Relaxed structures from a DFT study of the reaction Cl* + H* → HCl(g) (recombinative desorption) at the two atoms of one dimer (Si-Cl and Si-H) on otherwise H-covered Si(001)-2×1, strained by −3.0% in its plane

They can include metastable forms and reference structures, such as a clean host or a free molecule. Learned potentials proposed many of the starting structures, and made any amorphous part.

A slab (ClH47Si112), relaxed in r2SCAN+rVV10 with the first 64 atoms held:
160
Lattice="14.9135 0 0 0 14.9135 0 0 0 25" pbc="T T F"
H 1.864 0.753 6
H 5.593 0.753 6
H 9.321 0.753 6
H 13.049 0.753 6
H 1.864 2.975 6
H 5.593 2.975 6
H 9.321 2.975 6
H 13.049 2.975 6
H 1.864 4.482 6
H 5.593 4.482 6
H 9.321 4.482 6
H 13.049 4.482 6
H 1.864 6.704 6
H 5.593 6.704 6
H 9.321 6.704 6
H 13.049 6.704 6
H 1.864 8.21 6
H 5.593 8.21 6
H 9.321 8.21 6
H 13.049 8.21 6
H 1.864 10.432 6
H 5.593 10.432 6
H 9.321 10.432 6
H 13.049 10.432 6
H 1.864 11.938 6
H 5.593 11.938 6
H 9.321 11.938 6
H 13.049 11.938 6
H 1.864 14.16 6
H 5.593 14.16 6
H 9.321 14.16 6
H 13.049 14.16 6
Si 1.864 1.864 6.993
Si 5.593 1.864 6.993
Si 9.321 1.864 6.993
Si 13.049 1.864 6.993
Si 1.864 5.593 6.993
Si 5.593 5.593 6.993
Si 9.321 5.593 6.993
Si 13.049 5.593 6.993
Si 1.864 9.321 6.993
Si 5.593 9.321 6.993
Si 9.321 9.321 6.993
Si 13.049 9.321 6.993
Si 1.864 13.049 6.993
Si 5.593 13.049 6.993
Si 9.321 13.049 6.993
Si 13.049 13.049 6.993
Si 0 1.864 8.38
Si 3.728 1.864 8.38
Si 7.457 1.864 8.38
Si 11.185 1.864 8.38
Si 0 5.593 8.38
Si 3.728 5.593 8.38
Si 7.457 5.593 8.38
Si 11.185 5.593 8.38
Si 0 9.321 8.38
Si 3.728 9.321 8.38
Si 7.457 9.321 8.38
Si 11.185 9.321 8.38
Si 0 13.049 8.38
Si 3.728 13.049 8.38
Si 7.457 13.049 8.38
Si 11.185 13.049 8.38
Si 3.761 0 9.768
Si 7.425 0 9.768
Si 11.217 0 9.768
Si 14.882 0 9.768
Si 3.759 3.728 9.766
Si 7.425 3.729 9.768
Si 11.217 3.728 9.768
Si 14.882 3.728 9.768
Si 3.759 7.457 9.767
Si 7.425 7.457 9.767
Si 11.219 7.457 9.767
Si 14.883 7.457 9.768
Si 3.759 11.186 9.767
Si 7.425 11.185 9.768
Si 11.217 11.185 9.768
Si 14.882 11.185 9.768
Si 1.864 0 11.082
Si 9.321 0 11.083
Si 1.864 3.729 11.083
Si 9.321 3.728 11.082
Si 1.865 7.457 11.083
Si 9.322 7.457 11.08
Si 1.864 11.185 11.083
Si 9.321 11.186 11.082
Si 5.593 0 11.23
Si 13.049 0 11.23
Si 5.59 3.726 11.227
Si 13.05 3.728 11.229
Si 5.592 7.457 11.227
Si 13.051 7.457 11.23
Si 5.59 11.187 11.227
Si 13.05 11.186 11.229
Si 1.864 1.864 12.436
Si 9.321 1.864 12.437
Si 1.866 5.593 12.437
Si 9.326 5.595 12.435
Si 1.866 9.321 12.437
Si 9.326 9.319 12.435
Si 1.864 13.049 12.436
Si 9.321 13.049 12.437
Si 5.586 5.591 12.648
Si 5.586 9.322 12.648
Si 5.592 1.865 12.654
Si 13.049 1.864 12.654
Si 13.053 5.592 12.652
Si 13.053 9.322 12.652
Si 5.592 13.049 12.654
Si 13.05 13.049 12.654
Si 0.09 1.864 13.94
Si 3.638 1.864 13.94
Si 7.546 1.867 13.942
Si 11.095 1.865 13.941
Si 0.092 5.593 13.94
Si 3.638 5.593 13.943
Si 7.541 5.58 13.928
Si 11.101 5.591 13.94
Si 0.092 9.321 13.94
Si 3.638 9.32 13.943
Si 7.541 9.333 13.928
Si 11.101 9.323 13.94
Si 0.09 13.049 13.94
Si 3.639 13.049 13.94
Si 7.546 13.047 13.941
Si 11.096 13.049 13.941
Si 0.667 0 15.204
Si 3.062 0 15.205
Si 8.122 0 15.205
Si 10.518 0 15.205
Si 0.667 3.728 15.205
Si 3.063 3.728 15.206
Si 8.124 3.729 15.21
Si 10.519 3.729 15.207
Si 0.669 7.457 15.204
Si 3.064 7.457 15.21
Si 8.132 7.457 15.161
Si 10.528 7.457 15.202
Si 0.668 11.185 15.205
Si 3.063 11.185 15.207
Si 8.124 11.185 15.21
Si 10.519 11.185 15.207
H 0.087 0 16.579
H 3.641 0.001 16.58
H 7.544 -0.001 16.58
H 11.097 0.001 16.58
H 0.086 3.728 16.579
H 3.642 3.728 16.581
H 7.54 3.733 16.582
H 11.1 3.73 16.581
H 0.087 7.456 16.579
H 3.64 7.457 16.585
H 11.067 7.458 16.592
H 0.087 11.184 16.58
H 3.643 11.186 16.581
H 7.54 11.18 16.581
H 11.099 11.184 16.581
Cl 7.308 7.456 17.074

A slab (H46Si112), relaxed in r2SCAN+rVV10 with the first 64 atoms held:
158
Lattice="14.9135 0 0 0 14.9135 0 0 0 25" pbc="T T F"
H 1.864 0.753 6
H 5.593 0.753 6
H 9.321 0.753 6
H 13.049 0.753 6
H 1.864 2.975 6
H 5.593 2.975 6
H 9.321 2.975 6
H 13.049 2.975 6
H 1.864 4.482 6
H 5.593 4.482 6
H 9.321 4.482 6
H 13.049 4.482 6
H 1.864 6.704 6
H 5.593 6.704 6
H 9.321 6.704 6
H 13.049 6.704 6
H 1.864 8.21 6
H 5.593 8.21 6
H 9.321 8.21 6
H 13.049 8.21 6
H 1.864 10.432 6
H 5.593 10.432 6
H 9.321 10.432 6
H 13.049 10.432 6
H 1.864 11.938 6
H 5.593 11.938 6
H 9.321 11.938 6
H 13.049 11.938 6
H 1.864 14.16 6
H 5.593 14.16 6
H 9.321 14.16 6
H 13.049 14.16 6
Si 1.864 1.864 6.993
Si 5.593 1.864 6.993
Si 9.321 1.864 6.993
Si 13.049 1.864 6.993
Si 1.864 5.593 6.993
Si 5.593 5.593 6.993
Si 9.321 5.593 6.993
Si 13.049 5.593 6.993
Si 1.864 9.321 6.993
Si 5.593 9.321 6.993
Si 9.321 9.321 6.993
Si 13.049 9.321 6.993
Si 1.864 13.049 6.993
Si 5.593 13.049 6.993
Si 9.321 13.049 6.993
Si 13.049 13.049 6.993
Si 0 1.864 8.38
Si 3.728 1.864 8.38
Si 7.457 1.864 8.38
Si 11.185 1.864 8.38
Si 0 5.593 8.38
Si 3.728 5.593 8.38
Si 7.457 5.593 8.38
Si 11.185 5.593 8.38
Si 0 9.321 8.38
Si 3.728 9.321 8.38
Si 7.457 9.321 8.38
Si 11.185 9.321 8.38
Si 0 13.049 8.38
Si 3.728 13.049 8.38
Si 7.457 13.049 8.38
Si 11.185 13.049 8.38
Si 3.763 0 9.77
Si 7.427 0 9.768
Si 11.218 0 9.768
Si 14.885 0 9.766
Si 3.757 3.729 9.768
Si 7.418 3.727 9.763
Si 11.22 3.728 9.766
Si 14.877 3.73 9.771
Si 3.758 7.457 9.768
Si 7.432 7.457 9.768
Si 11.222 7.457 9.771
Si 14.881 7.457 9.768
Si 3.757 11.185 9.768
Si 7.419 11.187 9.763
Si 11.22 11.185 9.766
Si 14.877 11.183 9.771
Si 1.866 0 11.082
Si 9.323 0 11.083
Si 1.861 3.729 11.083
Si 9.316 3.716 11.065
Si 1.863 7.457 11.083
Si 9.324 7.457 11.088
Si 1.861 11.184 11.083
Si 9.316 11.197 11.065
Si 5.597 0 11.233
Si 13.054 0 11.225
Si 5.591 3.726 11.229
Si 13.045 3.737 11.239
Si 5.597 7.457 11.222
Si 13.053 7.457 11.237
Si 5.591 11.188 11.229
Si 13.045 11.177 11.239
Si 1.866 1.864 12.436
Si 9.325 1.865 12.435
Si 1.863 5.593 12.437
Si 9.357 5.576 12.426
Si 1.863 9.321 12.437
Si 9.357 9.338 12.426
Si 1.866 13.049 12.436
Si 9.325 13.048 12.435
Si 13.053 1.863 12.648
Si 5.589 5.597 12.647
Si 5.589 9.316 12.647
Si 13.053 13.05 12.648
Si 5.596 1.865 12.658
Si 13.035 5.6 12.672
Si 13.035 9.314 12.672
Si 5.596 13.048 12.658
Si 0.091 1.865 13.939
Si 3.64 1.864 13.94
Si 7.553 1.868 13.943
Si 11.102 1.869 13.934
Si 0.088 5.596 13.942
Si 3.639 5.592 13.941
Si 7.546 5.552 13.931
Si 0.088 9.317 13.943
Si 3.639 9.321 13.942
Si 7.546 9.361 13.931
Si 0.091 13.049 13.939
Si 3.64 13.05 13.94
Si 7.553 13.045 13.944
Si 11.102 13.045 13.934
Si 11.086 5.66 13.98
Si 11.086 9.255 13.98
Si 8.555 7.457 14.74
Si 0.667 0 15.203
Si 3.063 0 15.205
Si 8.133 0 15.204
Si 10.528 0 15.198
Si 0.666 3.73 15.204
Si 3.062 3.727 15.205
Si 8.167 3.719 15.217
Si 10.56 3.746 15.196
Si 0.672 7.457 15.21
Si 3.067 7.457 15.207
Si 0.666 11.183 15.204
Si 3.062 11.186 15.205
Si 8.167 11.194 15.217
Si 10.56 11.168 15.196
Si 10.745 7.457 15.481
H 0.089 0 16.579
H 3.643 0 16.58
H 7.555 0 16.58
H 11.106 0.001 16.573
H 0.091 3.726 16.581
H 3.643 3.729 16.579
H 7.572 3.742 16.584
H 11.12 3.724 16.579
H 0.1 7.456 16.587
H 3.651 7.457 16.58
H 0.091 11.187 16.581
H 3.643 11.186 16.579
H 7.572 11.17 16.584
H 11.12 11.191 16.579

A slab (H46Si112), relaxed in r2SCAN+rVV10 with the first 64 atoms held:
158
Lattice="14.9135 0 0 0 14.9135 0 0 0 25" pbc="T T F"
H 1.864 0.753 6
H 5.593 0.753 6
H 9.321 0.753 6
H 13.049 0.753 6
H 1.864 2.975 6
H 5.593 2.975 6
H 9.321 2.975 6
H 13.049 2.975 6
H 1.864 4.482 6
H 5.593 4.482 6
H 9.321 4.482 6
H 13.049 4.482 6
H 1.864 6.704 6
H 5.593 6.704 6
H 9.321 6.704 6
H 13.049 6.704 6
H 1.864 8.21 6
H 5.593 8.21 6
H 9.321 8.21 6
H 13.049 8.21 6
H 1.864 10.432 6
H 5.593 10.432 6
H 9.321 10.432 6
H 13.049 10.432 6
H 1.864 11.938 6
H 5.593 11.938 6
H 9.321 11.938 6
H 13.049 11.938 6
H 1.864 14.16 6
H 5.593 14.16 6
H 9.321 14.16 6
H 13.049 14.16 6
Si 1.864 1.864 6.993
Si 5.593 1.864 6.993
Si 9.321 1.864 6.993
Si 13.049 1.864 6.993
Si 1.864 5.593 6.993
Si 5.593 5.593 6.993
Si 9.321 5.593 6.993
Si 13.049 5.593 6.993
Si 1.864 9.321 6.993
Si 5.593 9.321 6.993
Si 9.321 9.321 6.993
Si 13.049 9.321 6.993
Si 1.864 13.049 6.993
Si 5.593 13.049 6.993
Si 9.321 13.049 6.993
Si 13.049 13.049 6.993
Si 0 1.864 8.38
Si 3.728 1.864 8.38
Si 7.457 1.864 8.38
Si 11.185 1.864 8.38
Si 0 5.593 8.38
Si 3.728 5.593 8.38
Si 7.457 5.593 8.38
Si 11.185 5.593 8.38
Si 0 9.321 8.38
Si 3.728 9.321 8.38
Si 7.457 9.321 8.38
Si 11.185 9.321 8.38
Si 0 13.049 8.38
Si 3.728 13.049 8.38
Si 7.457 13.049 8.38
Si 11.185 13.049 8.38
Si 3.757 0 9.766
Si 7.423 0 9.768
Si 11.215 0 9.768
Si 14.879 0 9.769
Si 3.765 3.73 9.771
Si 7.422 3.728 9.766
Si 11.223 3.727 9.763
Si 14.885 3.729 9.768
Si 3.761 7.457 9.768
Si 7.42 7.457 9.771
Si 11.21 7.457 9.768
Si 14.884 7.457 9.768
Si 3.765 11.183 9.771
Si 7.422 11.185 9.766
Si 11.224 11.186 9.763
Si 14.885 11.185 9.768
Si 1.862 0 11.082
Si 9.319 0 11.083
Si 1.867 3.729 11.083
Si 9.325 3.716 11.065
Si 1.865 7.457 11.083
Si 9.318 7.457 11.088
Si 1.867 11.184 11.083
Si 9.325 11.197 11.065
Si 5.588 0 11.225
Si 13.045 0 11.233
Si 5.597 3.737 11.239
Si 13.051 3.726 11.229
Si 5.588 7.457 11.237
Si 13.045 7.457 11.222
Si 5.597 11.177 11.239
Si 13.051 11.188 11.229
Si 1.863 1.864 12.436
Si 9.317 1.865 12.435
Si 1.865 5.593 12.437
Si 9.285 5.576 12.426
Si 1.865 9.321 12.437
Si 9.285 9.338 12.425
Si 1.863 13.049 12.436
Si 9.317 13.049 12.435
Si 5.588 1.863 12.648
Si 13.053 5.597 12.647
Si 13.053 9.316 12.647
Si 5.588 13.05 12.648
Si 13.045 1.865 12.658
Si 5.607 5.6 12.673
Si 5.607 9.314 12.673
Si 13.046 13.048 12.658
Si 0.088 1.864 13.94
Si 3.637 1.865 13.939
Si 7.539 1.868 13.934
Si 11.089 1.868 13.943
Si 0.089 5.592 13.942
Si 3.64 5.596 13.943
Si 11.095 5.553 13.931
Si 0.089 9.321 13.941
Si 3.64 9.318 13.943
Si 11.095 9.361 13.931
Si 0.088 13.05 13.94
Si 3.637 13.049 13.939
Si 7.54 13.045 13.934
Si 11.089 13.046 13.943
Si 7.556 5.659 13.98
Si 7.556 9.254 13.98
Si 10.086 7.457 14.74
Si 0.666 0 15.205
Si 3.061 0 15.203
Si 8.114 0 15.198
Si 10.509 0 15.204
Si 0.666 3.727 15.205
Si 3.062 3.73 15.204
Si 8.082 3.745 15.195
Si 10.475 3.719 15.217
Si 0.661 7.457 15.207
Si 3.056 7.457 15.21
Si 0.666 11.186 15.205
Si 3.062 11.184 15.204
Si 8.082 11.168 15.196
Si 10.475 11.195 15.217
Si 7.896 7.457 15.481
H 0.086 0 16.58
H 3.639 0.001 16.579
H 7.536 0 16.573
H 11.087 0.001 16.58
H 0.085 3.728 16.579
H 3.637 3.727 16.581
H 7.522 3.723 16.579
H 11.07 3.743 16.584
H 0.076 7.456 16.58
H 3.628 7.457 16.587
H 0.085 11.185 16.579
H 3.637 11.188 16.581
H 7.522 11.19 16.579
H 11.07 11.171 16.584
